Relaxed surfaces of PtBiTe (Pca21)

Miller indices refer to the conventional cell with roughly a = 6.7 Å, b = 6.7 Å, c = 6.7 Å. A slab's termination, or an adsorbate's site, needn't be the most stable one. Unless it was free, the lattice is the bulk crystal's, which may come from another functional.

A (010) slab (8 Bi, 8 Pt and 8 Te atoms), relaxed in RPBE:
24
Lattice="6.8279 0 0 0 6.8156 0 0 0 26.4273" pbc="T T F"
Te 5.713 0.963 7.273
Te 2.299 2.445 7.273
Pt 3.311 0.12 8.236
Pt 6.725 3.288 8.236
Bi 4.167 4.269 8.851
Bi 0.753 5.954 8.851
Bi 4.484 0.906 10.687
Bi 1.07 2.501 10.687
Pt 3.606 3.455 11.567
Pt 0.192 6.769 11.567
Te 6.14 4.254 12.387
Te 2.726 5.969 12.387
Te 6.14 0.847 14.04
Te 2.726 2.561 14.04
Pt 3.606 0.047 14.861
Pt 0.192 3.361 14.861
Bi 4.484 4.314 15.74
Bi 1.07 5.909 15.74
Bi 4.167 0.862 17.576
Bi 0.753 2.546 17.576
Pt 3.311 3.528 18.192
Pt 6.725 6.696 18.192
Te 5.713 4.37 19.154
Te 2.299 5.853 19.154

A (010) slab with H added as an adsorbate (8 Bi, 1 H, 8 Pt and 8 Te atoms), relaxed in RPBE with the first 12 atoms held:
25
Lattice="0 6.8156 0 -6.8279 0 0 0 0 26.4273" pbc="T T F"
Te -1.115 0.963 6.023
Te -4.529 2.445 6.023
Pt -3.517 0.12 6.986
Pt -0.103 3.288 6.986
Bi -2.661 4.269 7.601
Bi -6.075 5.954 7.601
Bi -2.344 0.906 9.437
Bi -5.758 2.501 9.437
Pt -3.222 3.455 10.317
Pt -6.636 6.769 10.317
Te -0.688 4.254 11.137
Te -4.101 5.969 11.137
Te -0.682 0.857 12.816
Te -4.089 2.555 12.799
Pt -3.221 0.051 13.642
Pt -6.619 3.369 13.631
Bi -2.326 4.312 14.493
Bi -5.766 5.926 14.532
Bi -2.574 0.874 16.343
Bi -5.95 2.589 16.323
Pt -3.395 3.547 16.97
Pt -6.791 6.787 17.052
Te -0.993 4.351 17.901
Te -4.36 5.878 18.006
H -0.309 0.595 18.482

A (010) slab with H added as an adsorbate (8 Bi, 1 H, 8 Pt and 8 Te atoms), relaxed in RPBE with the first 12 atoms held:
25
Lattice="0 6.8156 0 -6.8279 0 0 0 0 26.4273" pbc="T T F"
Te -1.115 0.963 6.023
Te -4.529 2.445 6.023
Pt -3.517 0.12 6.986
Pt -0.103 3.288 6.986
Bi -2.661 4.269 7.601
Bi -6.075 5.954 7.601
Bi -2.344 0.906 9.437
Bi -5.758 2.501 9.437
Pt -3.222 3.455 10.317
Pt -6.636 6.769 10.317
Te -0.688 4.254 11.137
Te -4.101 5.969 11.137
Te -0.69 0.866 12.791
Te -4.043 2.543 12.819
Pt -6.583 3.402 13.574
Pt -3.18 6.804 13.654
Bi -5.742 5.931 14.466
Bi -2.297 4.259 14.572
Bi -5.866 2.858 16.297
Bi -2.532 0.621 16.404
H -6.229 0.862 16.857
Pt -3.287 3.341 17.064
Pt -0.024 6.187 17.068
Te -4.368 5.61 18.024
Te -0.999 4.009 18.284

A (010) slab with CO added as an adsorbate (8 Bi, 1 C, 1 O, 8 Pt and 8 Te atoms), relaxed in RPBE with the first 12 atoms held:
26
Lattice="0 6.8156 0 -6.8279 0 0 0 0 26.4273" pbc="T T F"
Te -1.115 0.963 6.023
Te -4.529 2.445 6.023
Pt -3.517 0.12 6.986
Pt -0.103 3.288 6.986
Bi -2.661 4.269 7.601
Bi -6.075 5.954 7.601
Bi -2.344 0.906 9.437
Bi -5.758 2.501 9.437
Pt -3.222 3.455 10.317
Pt -6.636 6.769 10.317
Te -0.688 4.254 11.137
Te -4.101 5.969 11.137
Te -0.661 0.855 12.816
Te -4.077 2.553 12.788
Pt -3.2 0.047 13.634
Pt -6.602 3.387 13.622
Bi -2.308 4.3 14.469
Bi -5.746 5.949 14.603
Bi -5.843 2.577 16.24
Bi -2.508 0.824 16.307
Pt -3.299 3.465 16.948
Pt -6.689 6.776 17.236
Te -0.898 4.202 17.909
Te -4.18 5.777 18.017
C -0.197 0.625 19.004
O -0.345 0.936 20.106
